Relaxed structures: P63/mmc TaS2(0001) on Fm-3m VH2(111)

7 cells of TaS2(0001) on 9 of VH2(111), with [1-540] along [10-1]; the film is strained by +0.9% and +0.9% in the plane and −0.9% along its normal. The learned potential PET-MAD placed the film on the substrate, for up to three pairs of terminations. DFT then relaxed up to 6 Å on each side of the interface, with the rest of the substrate held and the rest of the film rigid, and the same atoms of each slab alone.

The interface (72 H, 28 S, 14 Ta and 36 V atoms), relaxed in r2SCAN+rVV10:
150
Lattice="8.8708 0 0 -4.4354 7.6824 0 0 0 33.6" pbc="T T F"
H 0 1.697 7.1
H 2.957 1.697 7.1
H 5.914 1.697 7.1
H -1.478 4.258 7.1
H 1.479 4.258 7.1
H 4.436 4.258 7.1
H -2.957 6.819 7.1
H 0 6.819 7.1
H 2.957 6.819 7.1
V 1.48 2.552 7.868
V 4.437 2.552 7.868
V 7.393 2.552 7.868
V 0.001 5.113 7.868
V 2.958 5.113 7.868
V 5.915 5.113 7.868
V -1.477 7.674 7.868
V 1.48 7.674 7.868
V 4.436 7.674 7.868
H 1.477 0.845 8.395
H 4.434 0.845 8.395
H 7.391 0.845 8.395
H -0.001 3.406 8.395
H 2.956 3.406 8.395
H 5.913 3.406 8.395
H -1.48 5.967 8.395
H 1.477 5.967 8.395
H 4.434 5.967 8.395
H 1.477 2.558 9.609
H 4.434 2.558 9.609
H 7.391 2.558 9.609
H -0.002 5.119 9.609
H 2.955 5.119 9.609
H 5.912 5.119 9.609
H -1.48 7.68 9.609
H 1.477 7.68 9.609
H 4.434 7.68 9.609
V 1.476 0.852 10.217
V 4.433 0.852 10.217
V 7.39 0.852 10.217
V -0.002 3.413 10.217
V 2.954 3.413 10.217
V 5.911 3.413 10.217
V -1.481 5.974 10.217
V 1.476 5.974 10.217
V 4.433 5.974 10.217
H -0.002 1.705 10.808
H 2.954 1.705 10.808
H 5.911 1.705 10.808
H -1.481 4.265 10.808
H 1.476 4.265 10.808
H 4.433 4.265 10.808
H -2.959 6.826 10.808
H -0.002 6.826 10.808
H 2.954 6.826 10.808
H 1.477 0.849 12.02
H 4.429 0.839 12.022
H 7.4 0.841 12.02
H 0.012 3.421 12.03
H 2.962 3.424 12.021
H 5.932 3.401 12.021
H -1.468 5.956 12.029
H 1.469 5.967 12.028
H 4.441 5.975 12.018
V 0.002 1.715 12.623
V 2.948 1.711 12.619
V 5.922 1.684 12.621
V -1.465 4.254 12.649
V 1.485 4.273 12.648
V 4.456 4.274 12.615
V -2.944 6.816 12.617
V -0.004 6.815 12.649
V 2.948 6.812 12.618
H 4.441 2.557 13.133
H 4.436 7.677 13.124
H 7.401 2.544 13.208
H 1.489 2.578 13.214
H -2.938 5.1 13.211
H 0.004 5.114 13.238
H 2.968 5.126 13.203
H -1.487 7.677 13.203
H 1.46 7.67 13.214
H 0.138 1.726 14.41
H 2.948 1.667 14.407
H 5.953 1.702 14.409
H 4.42 4.281 14.405
H -2.999 6.697 14.407
H 2.887 6.929 14.408
H -1.415 4.181 14.465
H 1.525 4.351 14.465
H -0.087 6.808 14.465
V 0.013 0 14.847
V 4.439 2.546 14.864
V 5.776 0.059 15.013
V -1.349 2.442 14.988
V 1.62 2.653 15.016
V 5.931 4.949 15.008
V 3.002 5.285 14.98
V -1.631 7.617 14.981
V 0.006 5.111 15.055
H 7.363 0.76 15.517
H 1.434 0.927 15.515
H 4.244 0.87 15.451
H 5.985 3.223 15.453
H 3.087 3.563 15.452
H 4.537 5.984 15.515
H 0.086 3.41 15.613
H -1.514 5.892 15.608
H 1.44 6.036 15.609
S 5.204 0.625 17.466
S -0.711 1.874 17.494
S 2.383 2.863 17.471
S 5.719 4.177 17.472
S 0.001 5.118 17.524
S 3.167 6.12 17.492
S -2.447 7.348 17.489
Ta 4.435 2.542 18.919
Ta 7.018 0.328 19.063
Ta 1.219 1.419 19.059
Ta -1.282 3.672 19.069
Ta 1.9 4.728 19.071
Ta 5.067 5.912 19.061
Ta -0.609 6.959 19.067
S 5.106 0.78 20.518
S 2.568 2.873 20.51
S 5.645 4.014 20.507
S -0.647 1.845 20.582
S 0.005 5.118 20.581
S 3.17 6.185 20.59
S -2.494 7.32 20.588
S 0.016 0.002 23.469
S 3.185 1.099 23.469
S 6.353 2.197 23.469
S 0.65 3.294 23.469
S 3.818 4.392 23.469
S -1.885 5.489 23.469
S 1.284 6.587 23.469
Ta 6.984 0.366 25.003
Ta 1.282 1.463 25.003
Ta 4.45 2.561 25.003
Ta -1.253 3.658 25.003
Ta 1.915 4.756 25.003
Ta 5.083 5.853 25.003
Ta -0.619 6.951 25.003
S 3.181 1.095 26.552
S 6.349 2.192 26.552
S 0.646 3.29 26.552
S 3.814 4.387 26.552
S -1.888 5.485 26.552
S 1.28 6.582 26.552
S -4.423 7.68 26.552

The strained slab of P63/mmc TaS2(0001) alone (28 S and 14 Ta atoms), relaxed in r2SCAN+rVV10:
42
Lattice="8.8708 0 0 -4.4354 7.6824 0 0 0 22.4" pbc="T T F"
S 5.05 0.737 6.628
S -0.653 1.836 6.628
S 2.515 2.933 6.627
S 5.682 4.029 6.628
S -0.019 5.129 6.627
S 3.149 6.225 6.629
S -2.555 7.323 6.627
Ta 6.963 0.361 8.176
Ta 1.26 1.459 8.177
Ta 4.427 2.554 8.177
Ta -1.274 3.655 8.177
Ta 1.891 4.749 8.177
Ta 5.064 5.849 8.177
Ta -0.643 6.946 8.176
S 5.051 0.735 9.716
S -0.652 1.834 9.716
S 2.516 2.931 9.717
S 5.683 4.027 9.716
S -0.018 5.127 9.717
S 3.149 6.223 9.715
S -2.554 7.322 9.717
S 3.149 1.096 12.685
S 6.317 2.193 12.685
S 0.615 3.291 12.685
S 3.783 4.388 12.685
S -1.92 5.486 12.685
S 1.248 6.583 12.685
S 4.416 7.681 12.685
Ta 6.949 0.362 14.219
Ta 1.246 1.46 14.219
Ta 4.414 2.557 14.219
Ta -1.288 3.655 14.219
Ta 1.88 4.752 14.219
Ta 5.048 5.85 14.219
Ta -0.655 6.947 14.219
S 3.146 1.091 15.768
S 6.314 2.189 15.768
S 0.611 3.286 15.768
S 3.779 4.384 15.768
S -1.923 5.481 15.768
S 1.245 6.579 15.768
S 4.413 7.676 15.768
